Relaxed point defects in InGa7O12 (P-1)

Each is one defect in a periodic cell, named by the atoms that it adds and removes. Nearby atoms may have rearranged, and its site needn't be the most stable one. Unless it was free, the lattice is the bulk crystal's, which may come from another functional.

O in place of one Ga atom (Ga41In6O73, charge -2, atomic moments summing to 0.9 μB), loosely relaxed in r2SCAN:
120
Lattice="-5.5299 1.9304 8.0028 -6.7356 5.2293 -8.0212 -10.6785 -7.115 -0.0168" pbc="T T T"
O -16.537 -2.563 -6.985
Ga -10.822 2.732 -6.427
Ga -12.687 0.011 -6.29
O -13.756 1.549 -6.094
O -14.388 -1.072 -5.895
In -15.67 0.8 -5.776
Ga -17.741 -1.974 -5.702
O -9.162 2.553 -5.554
O -11.803 3.3 -4.985
O -17.261 -0.383 -4.928
O -9.651 -0.444 -4.893
Ga -14.258 -2.179 -4.418
O -12.368 0.432 -4.362
Ga -13.313 2.2 -4.375
Ga -5.669 2.251 -4.359
O -6.972 3.865 -4.325
Ga -18.382 0.334 -3.651
O -15.086 1.396 -3.699
O -7.405 1.395 -3.738
Ga -8.723 2.998 -3.729
Ga -10.748 0.257 -3.598
O -9.631 4.703 -3.561
O -12.669 -2.469 -3.531
O -15.371 -1.471 -3.137
O -10.129 1.884 -2.951
O -12.925 2.701 -2.53
O -5.247 2.708 -2.536
Ga -14.924 0.142 -2.371
In -16.957 -2.591 -2.331
In -9.219 -2.641 -2.288
Ga -7.24 0.139 -2.345
O -18.32 -0.864 -2.2
O -10.65 -0.907 -2.129
O -11.163 -3.579 -1.762
O -8.154 3.547 -1.792
O -15.782 3.559 -1.808
Ga -14.326 -4.619 -1.689
Ga -12.378 -1.898 -1.688
Ga -11.315 2.557 -1.706
Ga -9.328 5.246 -1.715
O -20.965 -0.197 -1.552
O -5.592 -0.117 -1.62
O -13.33 -0.21 -1.537
O -16.143 0.676 -1.07
O -8.474 0.667 -1.054
O -13.882 -2.948 -0.992
O -10.824 4.2 -1.007
Ga -11.026 -4.837 -0.382
Ga -15.652 2.334 -0.421
Ga -7.956 2.316 -0.389
O -13.576 5.128 -0.375
O -16.641 -1.978 -0.332
Ga -2.334 -0.383 -0.299
Ga -17.643 -0.301 -0.306
Ga -10.088 -0.197 -0.328
O -11.258 1.374 -0.254
O -9.225 -1.937 -0.245
O -18.86 1.321 -0.247
O -3.545 1.321 -0.226
O -19.357 -1.301 0.165
O -11.796 -1.265 0.211
O -4.029 -1.294 0.183
Ga -5.284 0.401 0.212
O -6.234 2.153 0.229
O -9.343 -5.111 0.283
Ga -20.577 0.393 0.254
Ga -13.002 0.376 0.275
O -13.967 2.043 0.274
Ga -11.912 4.864 0.334
Ga -14.97 -2.293 0.365
O -8.172 -1.972 0.658
O -12.112 -4.136 0.939
O -9.068 2.976 0.94
O -16.695 2.951 0.965
O -14.469 -0.648 1.054
O -6.535 -0.485 1.17
O -17.283 0.231 1.525
O -1.92 0.242 1.495
O -9.652 0.264 1.472
Ga -11.671 -2.471 1.637
Ga -8.578 4.633 1.624
Ga -13.568 -5.2 1.675
Ga -10.561 1.935 1.679
O -11.755 3.628 1.73
O -14.78 -3.506 1.766
O -12.27 0.938 2.126
Ga -8.008 -0.27 2.164
O -4.516 0.959 2.181
Ga -15.684 -0.107 2.346
In -6.01 2.548 2.308
In -13.657 2.669 2.268
O -17.656 -2.68 2.469
O -10.091 -2.692 2.506
O -20.402 -1.874 2.925
O -12.79 -1.834 2.965
O -7.606 1.417 3.064
O -13.255 -4.642 3.518
O -10.286 2.477 3.511
Ga -4.498 -0.265 3.576
Ga -12.118 -0.222 3.601
Ga -14.217 -2.963 3.672
O -15.537 -1.35 3.727
O -7.902 -1.398 3.669
O -15.958 -3.828 4.269
Ga -17.261 -2.234 4.314
Ga -9.629 -2.212 4.323
Ga -8.679 2.143 4.349
O -10.482 -0.454 4.376
O -13.279 0.501 4.845
O -5.61 0.458 4.853
O -8.05 3.787 5.013
O -11.071 -3.294 5.05
O -13.824 -2.56 5.518
In -7.21 -0.685 5.62
Ga -5.143 2.039 5.659
O -8.559 1.024 5.836
Ga -10.319 0.017 6.316
Ga -12.175 -2.611 6.405
O -11.75 -0.96 6.883
O -6.382 2.586 6.925

O in place of one In atom (Ga42In5O73, charge +1), loosely relaxed in r2SCAN:
120
Lattice="-5.5299 1.9304 8.0028 -6.7356 5.2293 -8.0212 -10.6785 -7.115 -0.0168" pbc="T T T"
O -16.543 -2.5 -6.982
O -11.212 1.044 -7.015
Ga -10.754 2.715 -6.36
Ga -12.761 0.015 -6.321
O -13.812 1.725 -6.277
O -14.321 -1.076 -5.951
Ga -17.759 -1.964 -5.686
O -9.127 2.549 -5.529
O -11.888 3.336 -5.043
O -17.257 -0.41 -4.868
O -9.66 -0.433 -4.88
Ga -14.294 -2.135 -4.461
O -12.437 0.521 -4.458
Ga -13.395 2.218 -4.369
Ga -5.658 2.238 -4.352
O -6.974 3.865 -4.318
Ga -18.42 0.306 -3.656
O -7.392 1.394 -3.739
O -15.06 1.491 -3.656
Ga -8.713 3.009 -3.705
O -12.683 -2.424 -3.591
Ga -10.805 0.312 -3.65
O -9.639 4.718 -3.548
O -15.373 -1.466 -3.135
O -10.159 1.915 -2.983
O -2.516 1.881 -2.938
O -12.889 2.737 -2.529
O -5.28 2.678 -2.507
In -9.295 -2.564 -2.366
Ga -7.249 0.134 -2.377
Ga -14.944 0.169 -2.413
In -16.96 -2.591 -2.344
O -18.33 -0.851 -2.18
O -10.689 -0.866 -2.185
O -11.203 -3.535 -1.813
Ga -12.416 -1.836 -1.778
O -8.16 3.552 -1.789
Ga -14.365 -4.606 -1.659
Ga -11.291 2.553 -1.667
O -15.783 3.588 -1.695
Ga -9.34 5.256 -1.705
O -13.346 -0.178 -1.56
O -5.654 -0.212 -1.544
O -20.949 -0.137 -1.47
O -16.164 0.7 -1.101
O -8.487 0.672 -1.097
O -13.85 -2.943 -0.985
O -10.827 4.22 -0.979
Ga -11.249 -4.749 -0.461
O -8.962 -1.989 -0.354
Ga -7.974 2.307 -0.407
O -16.631 -2.004 -0.338
Ga -17.599 -0.325 -0.31
Ga -9.981 -0.318 -0.334
O -18.892 1.352 -0.268
Ga -15.66 2.297 -0.334
O -13.587 5.16 -0.302
Ga -2.352 -0.37 -0.247
O -11.208 1.331 -0.244
O -3.568 1.305 -0.209
O -11.738 -1.281 0.144
O -19.324 -1.341 0.177
O -4.088 -1.306 0.229
Ga -12.962 0.403 0.235
Ga -14.96 -2.275 0.348
Ga -5.316 0.353 0.273
O -13.956 2.047 0.3
O -6.292 2.036 0.29
Ga -7.281 -2.288 0.365
Ga -20.457 0.256 0.37
Ga -11.903 4.885 0.375
O -9.501 -4.693 0.501
O -12.218 -4.193 0.969
O -6.804 -0.638 1.048
O -9.057 2.928 0.963
O -14.399 -0.662 1.059
Ga -11.861 -2.491 1.486
O -9.651 0.174 1.511
O -1.969 0.222 1.544
O -17.24 0.273 1.473
Ga -8.609 4.595 1.645
Ga -13.662 -5.262 1.72
Ga -10.56 1.907 1.665
O -11.736 3.622 1.744
O -9.418 -4.196 1.808
O -14.782 -3.504 1.762
O -9.96 -2.979 1.98
O -12.241 0.91 2.124
O -4.634 0.888 2.167
Ga -15.66 -0.084 2.311
Ga -8.033 -0.108 2.335
In -13.627 2.649 2.294
In -5.998 2.617 2.306
O -17.674 -2.663 2.471
O -20.42 -1.868 2.93
O -12.677 -1.91 2.984
O -7.564 1.477 3.13
O -13.318 -4.669 3.548
O -10.278 2.44 3.53
Ga -4.522 -0.286 3.631
Ga -12.063 -0.247 3.584
Ga -14.248 -2.97 3.676
O -15.527 -1.35 3.685
O -7.94 -1.363 3.699
O -15.973 -3.81 4.288
Ga -17.299 -2.2 4.287
Ga -8.68 2.19 4.405
Ga -9.505 -2.275 4.538
O -10.479 -0.574 4.451
O -13.212 0.456 4.839
O -5.601 0.487 4.904
O -11.084 -3.275 4.972
O -13.851 -2.51 5.518
Ga -15.787 -5.041 5.673
In -7.151 -0.679 5.717
O -8.548 1.031 5.872
Ga -12.211 -2.681 6.329
Ga -10.242 0.031 6.33
O -17.009 -4.512 6.982
O -11.749 -1.013 6.994

O in place of one In atom (Ga42In5O73, charge -1), loosely relaxed in r2SCAN:
120
Lattice="-5.5299 1.9304 8.0028 -6.7356 5.2293 -8.0212 -10.6785 -7.115 -0.0168" pbc="T T T"
O -16.561 -2.488 -6.976
Ga -10.773 2.717 -6.362
Ga -12.772 0.033 -6.313
O -13.737 1.735 -6.238
O -14.313 -1.069 -5.954
Ga -17.753 -1.934 -5.689
O -9.135 2.567 -5.52
O -14.895 -3.787 -5.065
O -11.864 3.361 -5.028
O -9.639 -0.422 -4.87
O -17.261 -0.355 -4.816
Ga -14.277 -2.115 -4.473
O -12.407 0.514 -4.436
Ga -13.382 2.205 -4.384
Ga -5.656 2.257 -4.34
O -6.975 3.905 -4.31
O -7.391 1.412 -3.736
Ga -8.714 3.032 -3.696
O -12.685 -2.428 -3.574
Ga -18.475 0.337 -3.603
Ga -10.788 0.307 -3.629
O -15.018 1.497 -3.599
O -9.638 4.733 -3.528
O -15.358 -1.472 -3.126
O -10.144 1.919 -2.967
O -12.875 2.748 -2.536
O -5.271 2.687 -2.496
Ga -7.258 0.14 -2.374
Ga -14.921 0.153 -2.39
In -16.949 -2.578 -2.325
In -9.299 -2.603 -2.306
O -18.332 -0.858 -2.188
O -10.675 -0.87 -2.167
O -11.206 -3.561 -1.799
O -8.153 3.559 -1.777
Ga -14.333 -4.596 -1.661
Ga -12.389 -1.873 -1.743
Ga -11.29 2.558 -1.664
O -15.804 3.582 -1.723
Ga -9.344 5.282 -1.665
O -5.656 -0.209 -1.555
O -20.961 -0.155 -1.532
O -13.323 -0.2 -1.535
O -16.149 0.669 -1.078
O -8.487 0.682 -1.086
O -13.881 -2.922 -0.997
O -6.25 -2.925 -0.989
O -10.83 4.219 -0.967
Ga -10.965 -4.812 -0.402
Ga -15.658 2.294 -0.363
Ga -7.987 2.317 -0.394
O -16.654 -1.995 -0.315
O -8.995 -1.987 -0.302
Ga -17.648 -0.305 -0.284
Ga -9.978 -0.324 -0.315
Ga -2.341 -0.347 -0.271
O -18.829 1.348 -0.274
O -13.595 5.158 -0.316
O -11.203 1.341 -0.235
O -3.588 1.305 -0.218
O -9.219 -4.976 0.038
O -19.36 -1.291 0.169
O -11.723 -1.287 0.186
O -4.085 -1.302 0.222
Ga -14.965 -2.246 0.341
Ga -5.321 0.345 0.271
Ga -12.952 0.388 0.255
Ga -20.606 0.522 0.307
O -13.946 2.049 0.283
O -6.305 2.03 0.297
Ga -7.331 -2.342 0.422
Ga -11.906 4.91 0.37
O -12.182 -4.181 0.862
O -6.81 -0.65 1.038
O -16.702 2.966 0.99
O -9.064 2.96 0.97
O -14.419 -0.637 1.059
Ga -11.781 -2.536 1.531
O -9.642 0.205 1.521
O -1.957 0.246 1.539
O -17.246 0.278 1.498
Ga -8.615 4.653 1.623
Ga -13.625 -5.217 1.652
O -14.788 -3.493 1.735
Ga -10.564 1.923 1.665
O -11.746 3.643 1.747
O -9.832 -4.313 2.115
O -12.251 0.929 2.132
O -4.616 0.912 2.155
Ga -15.669 -0.069 2.326
Ga -8.018 -0.101 2.326
In -5.996 2.633 2.302
In -13.637 2.673 2.278
O -10.127 -3.008 2.445
O -17.689 -2.654 2.474
O -12.739 -1.872 2.931
O -7.565 1.492 3.117
O -13.299 -4.634 3.49
O -10.289 2.451 3.527
Ga -14.246 -2.932 3.635
Ga -4.506 -0.257 3.626
Ga -12.111 -0.248 3.586
O -7.942 -1.353 3.691
O -15.539 -1.335 3.689
O -15.965 -3.804 4.271
Ga -17.29 -2.194 4.305
Ga -9.534 -2.309 4.443
O -10.519 -0.589 4.439
Ga -8.688 2.191 4.394
O -13.241 0.464 4.855
O -5.626 0.484 4.883
O -11.09 -3.281 5.03
O -8.063 3.815 5.034
O -13.798 -2.478 5.432
In -7.179 -0.689 5.697
Ga -5.143 2.071 5.683
O -8.574 1.022 5.85
Ga -10.266 0.013 6.318
Ga -12.235 -2.665 6.361
O -6.4 2.606 6.941

O in place of one In atom (Ga42In5O73, charge -3), loosely relaxed in r2SCAN:
120
Lattice="-5.5299 1.9304 8.0028 -6.7356 5.2293 -8.0212 -10.6785 -7.115 -0.0168" pbc="T T T"
O -16.554 -2.523 -6.965
Ga -12.746 0.014 -6.286
Ga -10.849 2.673 -6.326
O -13.544 1.751 -6.185
O -14.303 -1.078 -5.936
Ga -17.751 -1.925 -5.668
O -9.169 2.528 -5.521
O -14.905 -3.783 -5.041
O -17.271 -0.391 -4.909
O -9.657 -0.444 -4.87
O -11.835 3.34 -4.929
Ga -14.277 -2.117 -4.444
O -12.434 0.463 -4.381
Ga -13.387 2.209 -4.331
Ga -5.681 2.245 -4.319
O -6.984 3.846 -4.313
Ga -18.384 0.29 -3.699
O -7.403 1.374 -3.733
Ga -8.72 3.007 -3.71
Ga -10.797 0.307 -3.635
O -15.038 1.497 -3.627
O -12.692 -2.471 -3.548
O -9.63 4.723 -3.526
O -15.346 -1.479 -3.099
O -10.174 1.932 -2.992
O -12.916 2.721 -2.467
O -5.283 2.683 -2.476
In -9.299 -2.598 -2.379
Ga -14.928 0.174 -2.407
In -16.958 -2.568 -2.344
Ga -7.305 0.09 -2.348
O -10.718 -0.869 -2.206
O -18.323 -0.847 -2.17
O -11.189 -3.575 -1.791
O -8.148 3.578 -1.77
Ga -12.384 -1.883 -1.71
Ga -11.3 2.567 -1.673
O -15.844 3.579 -1.707
Ga -9.325 5.276 -1.685
Ga -14.353 -4.639 -1.636
O -20.964 -0.18 -1.498
O -13.36 -0.233 -1.512
O -5.713 -0.232 -1.498
O -8.545 0.788 -1.167
O -16.139 0.667 -1.07
O -13.857 -2.975 -0.971
O -0.888 0.682 -1.018
O -10.831 4.224 -0.975
O -6.328 -2.991 -0.921
O -8.867 -1.731 -0.565
Ga -11.046 -4.778 -0.362
Ga -10.006 -0.261 -0.361
Ga -15.639 2.301 -0.381
Ga -7.996 2.337 -0.374
O -16.624 -2.012 -0.315
Ga -17.618 -0.314 -0.3
O -18.821 1.326 -0.271
O -11.24 1.357 -0.262
O -13.615 5.151 -0.287
Ga -2.391 -0.36 -0.245
O -3.605 1.293 -0.176
O -9.233 -5.161 -0.133
O -19.342 -1.301 0.193
O -11.693 -1.305 0.166
O -4.142 -1.335 0.269
Ga -12.941 0.352 0.27
O -13.946 2.017 0.298
Ga -14.932 -2.284 0.364
Ga -5.431 0.25 0.351
Ga -20.53 0.384 0.353
O -6.347 1.977 0.352
Ga -11.916 4.898 0.366
Ga -7.601 -2.541 0.489
O -9.252 -3.907 0.735
O -12.107 -4.151 0.989
O -16.653 2.896 1.03
O -9.088 3.023 0.954
O -6.899 -0.781 1.086
O -14.423 -0.658 1.071
O -9.593 0.37 1.41
O -17.262 0.231 1.513
O -1.984 0.209 1.548
Ga -11.407 -2.523 1.608
Ga -13.606 -5.224 1.683
Ga -10.577 1.963 1.656
O -11.76 3.632 1.743
Ga -8.609 4.657 1.667
O -14.812 -3.54 1.757
O -12.236 0.91 2.119
O -4.645 0.872 2.181
Ga -8.135 -0.22 2.34
Ga -15.672 -0.09 2.323
In -13.646 2.644 2.287
O -9.837 -2.154 2.406
In -6.019 2.567 2.362
O -17.69 -2.696 2.504
O -12.69 -1.924 2.877
O -7.616 1.422 3.132
O -13.326 -4.696 3.537
O -10.288 2.471 3.528
Ga -14.18 -2.958 3.609
Ga -12.089 -0.305 3.56
O -15.542 -1.365 3.672
Ga -4.521 -0.255 3.673
O -7.842 -1.312 3.804
O -15.973 -3.82 4.302
Ga -9.576 -2.277 4.267
Ga -17.284 -2.23 4.332
Ga -8.705 2.148 4.415
O -10.539 -0.507 4.523
O -13.247 0.462 4.773
O -5.626 0.487 4.941
O -11.077 -3.3 4.977
O -8.077 3.784 5.053
O -13.776 -2.476 5.404
Ga -15.828 -5.035 5.713
In -7.218 -0.687 5.738
O -8.609 1.034 5.913
Ga -12.202 -2.702 6.324
Ga -10.348 -0.032 6.39

O in place of one In atom (Ga42In5O73, charge -5), loosely relaxed in r2SCAN:
120
Lattice="-5.5299 1.9304 8.0028 -6.7356 5.2293 -8.0212 -10.6785 -7.115 -0.0168" pbc="T T T"
O -11.207 1.01 -6.954
O -5.869 4.527 -6.962
Ga -12.845 0.041 -6.348
Ga -10.779 2.678 -6.263
O -13.81 1.7 -6.199
O -14.356 -1.117 -6.009
Ga -17.735 -1.972 -5.676
O -9.107 2.447 -5.516
O -14.901 -3.795 -5.021
O -17.264 -0.413 -4.944
O -9.751 -0.435 -4.932
O -11.872 3.344 -4.94
Ga -14.287 -2.105 -4.476
O -12.541 0.476 -4.431
Ga -13.463 2.24 -4.375
Ga -5.666 2.201 -4.271
O -6.944 3.812 -4.297
Ga -18.353 0.266 -3.698
Ga -10.893 0.31 -3.71
O -7.383 1.326 -3.665
Ga -8.673 2.912 -3.693
O -12.701 -2.462 -3.588
O -15.113 1.519 -3.629
O -9.608 4.611 -3.535
O -15.342 -1.45 -3.128
O -10.255 1.929 -3.089
In -9.303 -2.583 -2.481
O -12.966 2.725 -2.482
Ga -14.937 0.197 -2.408
O -5.231 2.666 -2.442
In -16.898 -2.596 -2.328
O -10.745 -0.85 -2.281
O -18.233 -0.885 -2.187
Ga -7.421 -0.11 -2.211
O -11.181 -3.54 -1.843
Ga -12.378 -1.885 -1.738
Ga -11.338 2.545 -1.73
O -8.093 3.554 -1.742
Ga -9.26 5.126 -1.687
Ga -14.296 -4.663 -1.591
O -20.835 -0.406 -1.587
O -15.812 3.588 -1.613
O -13.362 -0.22 -1.543
O -5.78 -0.25 -1.388
O -8.647 0.961 -1.295
O -11.629 -6.34 -0.985
O -13.84 -2.968 -0.975
O -16.116 0.68 -1.041
O -10.839 4.146 -0.967
O -8.561 -1.426 -0.927
O -6.382 -3.03 -0.829
Ga -10.008 -0.196 -0.492
Ga -10.778 -4.614 -0.252
O -16.575 -2.023 -0.306
Ga -17.607 -0.334 -0.316
O -18.807 1.3 -0.296
O -11.282 1.37 -0.313
Ga -15.637 2.3 -0.291
Ga -7.998 2.316 -0.296
O -13.616 5.147 -0.25
Ga -2.337 -0.301 -0.239
O -3.625 1.296 -0.12
O -11.653 -1.241 0.103
O -19.281 -1.34 0.199
Ga -20.544 0.33 0.236
O -4.149 -1.334 0.334
Ga -12.919 0.342 0.254
Ga -7.787 -2.51 0.444
Ga -14.897 -2.317 0.394
O -13.953 1.992 0.386
Ga -11.92 4.827 0.375
O -9.668 -3.189 0.532
Ga -5.485 0.206 0.461
O -6.38 1.934 0.457
O -12.076 -4.149 1.001
O -9.105 3.076 0.967
O -14.407 -0.668 1.058
O -6.998 -0.839 1.153
O -9.482 0.492 1.22
Ga -11.181 -2.509 1.504
O -17.285 0.239 1.49
O -2 0.153 1.603
Ga -10.563 1.975 1.637
Ga -13.537 -5.228 1.671
Ga -8.574 4.673 1.701
O -14.814 -3.584 1.764
O -11.757 3.589 1.771
O -12.138 0.853 2.089
O -4.65 0.826 2.231
Ga -15.694 -0.107 2.276
Ga -8.291 -0.29 2.378
In -13.576 2.513 2.414
O -17.669 -2.75 2.533
In -6.007 2.49 2.487
O -10.002 -1.641 2.655
O -12.628 -1.993 2.769
O -7.673 1.357 3.163
O -13.296 -4.732 3.541
Ga -14.116 -2.971 3.545
Ga -11.956 -0.428 3.509
O -10.278 2.441 3.538
O -15.549 -1.377 3.608
Ga -4.534 -0.257 3.766
O -7.836 -1.298 3.878
O -15.916 -3.806 4.351
Ga -17.266 -2.246 4.353
Ga -9.583 -2.199 4.439
Ga -8.711 2.125 4.46
O -13.248 0.47 4.552
O -10.599 -0.493 4.752
O -11.077 -3.316 5.007
O -5.588 0.593 5.015
O -8.086 3.78 5.043
O -13.692 -2.379 5.284
In -7.175 -0.616 5.762
Ga -15.697 -4.861 5.933
O -8.628 1.049 5.978
Ga -12.238 -2.704 6.336
Ga -10.376 -0.032 6.555
O -14.785 -3.571 7.381

O in place of one In atom (Ga42In5O73, charge -2, atomic moments summing to 0.9 μB), loosely relaxed in r2SCAN:
120
Lattice="-5.5299 1.9304 8.0028 -6.7356 5.2293 -8.0212 -10.6785 -7.115 -0.0168" pbc="T T T"
O -16.554 -2.538 -6.965
Ga -12.756 0.033 -6.303
Ga -10.79 2.683 -6.346
O -13.628 1.753 -6.22
O -14.306 -1.077 -5.938
Ga -17.744 -1.921 -5.668
O -9.137 2.535 -5.524
O -14.898 -3.782 -5.046
O -11.834 3.336 -4.985
O -17.288 -0.383 -4.906
O -9.651 -0.446 -4.867
Ga -14.281 -2.113 -4.444
O -12.414 0.486 -4.415
Ga -13.384 2.206 -4.355
Ga -5.68 2.255 -4.335
O -6.978 3.851 -4.314
Ga -18.387 0.293 -3.684
O -7.399 1.376 -3.739
Ga -8.709 3.007 -3.707
O -12.687 -2.439 -3.551
Ga -10.791 0.299 -3.628
O -15.018 1.501 -3.62
O -9.627 4.719 -3.532
O -15.351 -1.475 -3.1
O -10.147 1.913 -2.977
O -2.551 1.883 -2.946
O -12.879 2.724 -2.5
O -5.304 2.682 -2.485
In -9.299 -2.591 -2.353
Ga -7.269 0.114 -2.362
Ga -14.93 0.175 -2.405
In -16.965 -2.564 -2.342
O -10.69 -0.881 -2.177
O -18.333 -0.848 -2.159
O -11.211 -3.579 -1.789
O -8.153 3.56 -1.773
Ga -14.383 -4.617 -1.651
Ga -12.398 -1.87 -1.709
Ga -11.284 2.552 -1.665
O -15.817 3.576 -1.74
Ga -9.33 5.269 -1.689
O -20.972 -0.169 -1.479
O -13.349 -0.215 -1.52
O -5.676 -0.221 -1.521
O -16.152 0.676 -1.078
O -8.506 0.715 -1.116
O -13.869 -2.963 -0.976
O -6.251 -2.959 -0.966
O -10.822 4.215 -0.971
Ga -11.277 -4.826 -0.432
O -8.89 -1.874 -0.43
Ga -15.636 2.309 -0.393
Ga -7.99 2.318 -0.384
O -16.627 -2.01 -0.315
Ga -17.615 -0.317 -0.298
Ga -9.992 -0.308 -0.317
O -18.876 1.347 -0.26
O -13.612 5.125 -0.3
Ga -2.386 -0.395 -0.245
O -11.214 1.339 -0.245
O -3.594 1.305 -0.196
O -9.507 -5.228 0.168
O -19.339 -1.312 0.194
O -11.707 -1.309 0.183
O -4.111 -1.323 0.25
Ga -5.348 0.327 0.302
Ga -12.944 0.356 0.271
O -13.943 2.023 0.289
O -6.317 2.022 0.322
Ga -7.341 -2.355 0.447
Ga -14.941 -2.282 0.37
Ga -20.511 0.333 0.37
Ga -11.918 4.881 0.366
O -9.326 -3.933 0.647
O -12.175 -4.142 0.985
O -16.672 2.926 0.998
O -9.073 2.987 0.963
O -14.43 -0.652 1.067
O -6.822 -0.663 1.078
O -1.965 0.223 1.525
O -17.261 0.255 1.5
O -9.601 0.306 1.466
Ga -11.514 -2.518 1.639
Ga -13.613 -5.228 1.719
Ga -10.569 1.941 1.668
O -11.75 3.622 1.744
Ga -8.613 4.637 1.663
O -14.809 -3.525 1.77
O -12.24 0.908 2.128
O -4.623 0.891 2.174
Ga -15.678 -0.089 2.325
In -13.642 2.639 2.282
In -6.004 2.602 2.338
O -9.918 -2.351 2.417
Ga -8.073 -0.147 2.354
O -17.687 -2.672 2.494
O -12.749 -1.902 2.929
O -7.585 1.471 3.139
O -10.282 2.473 3.531
O -13.335 -4.684 3.566
Ga -12.096 -0.29 3.577
Ga -4.509 -0.272 3.646
Ga -14.206 -2.955 3.658
O -15.549 -1.351 3.696
O -7.848 -1.319 3.753
O -15.976 -3.808 4.302
Ga -9.579 -2.307 4.251
Ga -17.299 -2.205 4.315
Ga -8.698 2.177 4.418
O -10.518 -0.516 4.477
O -13.238 0.456 4.825
O -5.61 0.47 4.915
O -11.088 -3.299 4.997
O -13.829 -2.507 5.502
In -7.196 -0.705 5.712
Ga -5.133 2.062 5.695
O -8.589 1.024 5.885
Ga -12.196 -2.689 6.331
Ga -10.281 -0.013 6.327
O -6.448 2.553 6.924

O in place of one In atom (Ga42In5O73, charge -4, atomic moments summing to 0.9 μB), loosely relaxed in r2SCAN:
120
Lattice="-5.5299 1.9304 8.0028 -6.7356 5.2293 -8.0212 -10.6785 -7.115 -0.0168" pbc="T T T"
O -11.199 1.001 -6.97
O -5.874 4.542 -6.929
Ga -12.813 0.024 -6.319
Ga -10.775 2.672 -6.304
O -13.781 1.693 -6.213
O -14.313 -1.13 -5.941
Ga -17.747 -1.956 -5.657
O -9.117 2.487 -5.512
O -14.913 -3.805 -5.007
O -11.868 3.317 -4.974
O -17.261 -0.408 -4.916
O -9.732 -0.426 -4.915
Ga -14.288 -2.131 -4.432
O -12.506 0.476 -4.417
Ga -13.443 2.22 -4.375
Ga -5.686 2.195 -4.261
O -6.973 3.821 -4.288
Ga -18.365 0.287 -3.7
Ga -10.866 0.309 -3.679
O -7.403 1.321 -3.664
Ga -8.698 2.951 -3.675
O -12.694 -2.471 -3.559
O -15.082 1.498 -3.621
O -9.642 4.669 -3.525
O -15.342 -1.467 -3.087
O -10.253 1.946 -3.071
O -12.945 2.699 -2.474
In -9.309 -2.63 -2.376
Ga -14.919 0.187 -2.394
O -5.255 2.686 -2.444
In -16.94 -2.572 -2.334
O -10.726 -0.866 -2.251
O -18.303 -0.855 -2.175
Ga -7.443 -0.094 -2.2
O -11.198 -3.587 -1.846
O -8.133 3.601 -1.754
Ga -12.37 -1.893 -1.717
Ga -11.321 2.565 -1.703
Ga -9.314 5.239 -1.691
Ga -14.317 -4.647 -1.62
O -15.832 3.572 -1.65
O -20.941 -0.243 -1.522
O -13.351 -0.237 -1.51
O -5.767 -0.257 -1.433
O -8.664 0.979 -1.268
O -11.547 -6.398 -1.014
O -13.834 -2.974 -0.962
O -16.122 0.663 -1.045
O -10.846 4.202 -0.974
O -6.34 -3.023 -0.893
O -8.534 -1.396 -0.884
Ga -9.999 -0.186 -0.456
Ga -10.888 -4.724 -0.336
O -16.601 -2.018 -0.304
Ga -17.612 -0.326 -0.294
O -18.798 1.294 -0.267
O -11.275 1.379 -0.283
Ga -15.649 2.288 -0.314
Ga -7.992 2.367 -0.333
O -13.609 5.157 -0.265
O -9.155 -5.252 -0.198
Ga -2.355 -0.324 -0.244
O -3.596 1.294 -0.159
O -11.621 -1.276 0.128
O -19.333 -1.312 0.197
O -9.586 -3.206 0.35
O -4.13 -1.334 0.294
Ga -12.922 0.35 0.273
Ga -20.551 0.353 0.344
Ga -7.649 -2.478 0.428
Ga -14.911 -2.297 0.379
Ga -5.453 0.228 0.403
O -13.962 2.001 0.368
O -6.365 1.954 0.393
Ga -11.919 4.851 0.393
O -12.055 -4.164 0.99
O -9.105 3.064 0.964
O -6.935 -0.808 1.148
O -14.398 -0.672 1.082
O -9.521 0.442 1.287
Ga -11.211 -2.544 1.523
O -17.263 0.231 1.509
O -1.985 0.184 1.572
Ga -13.562 -5.22 1.671
Ga -10.564 1.969 1.652
Ga -8.608 4.676 1.693
O -14.809 -3.568 1.753
O -11.761 3.601 1.773
O -12.174 0.865 2.101
O -4.644 0.849 2.193
Ga -15.675 -0.106 2.313
Ga -8.249 -0.299 2.375
In -6.026 2.522 2.411
In -13.599 2.562 2.386
O -17.687 -2.721 2.511
O -9.857 -1.862 2.554
O -12.609 -1.992 2.81
O -7.653 1.369 3.138
O -13.308 -4.717 3.534
Ga -12.034 -0.385 3.535
O -10.278 2.447 3.536
Ga -14.134 -2.961 3.562
O -15.532 -1.389 3.645
Ga -4.535 -0.288 3.682
O -7.817 -1.311 3.867
O -15.957 -3.837 4.307
Ga -17.275 -2.243 4.331
Ga -9.576 -2.24 4.386
Ga -8.702 2.125 4.43
O -10.555 -0.486 4.627
O -13.289 0.435 4.615
O -5.623 0.491 4.95
O -11.08 -3.308 5.009
O -8.074 3.767 5.05
O -13.75 -2.465 5.355
Ga -15.815 -5.026 5.748
In -7.199 -0.687 5.776
O -8.606 1.04 5.948
Ga -12.237 -2.731 6.352
Ga -10.353 -0.026 6.463
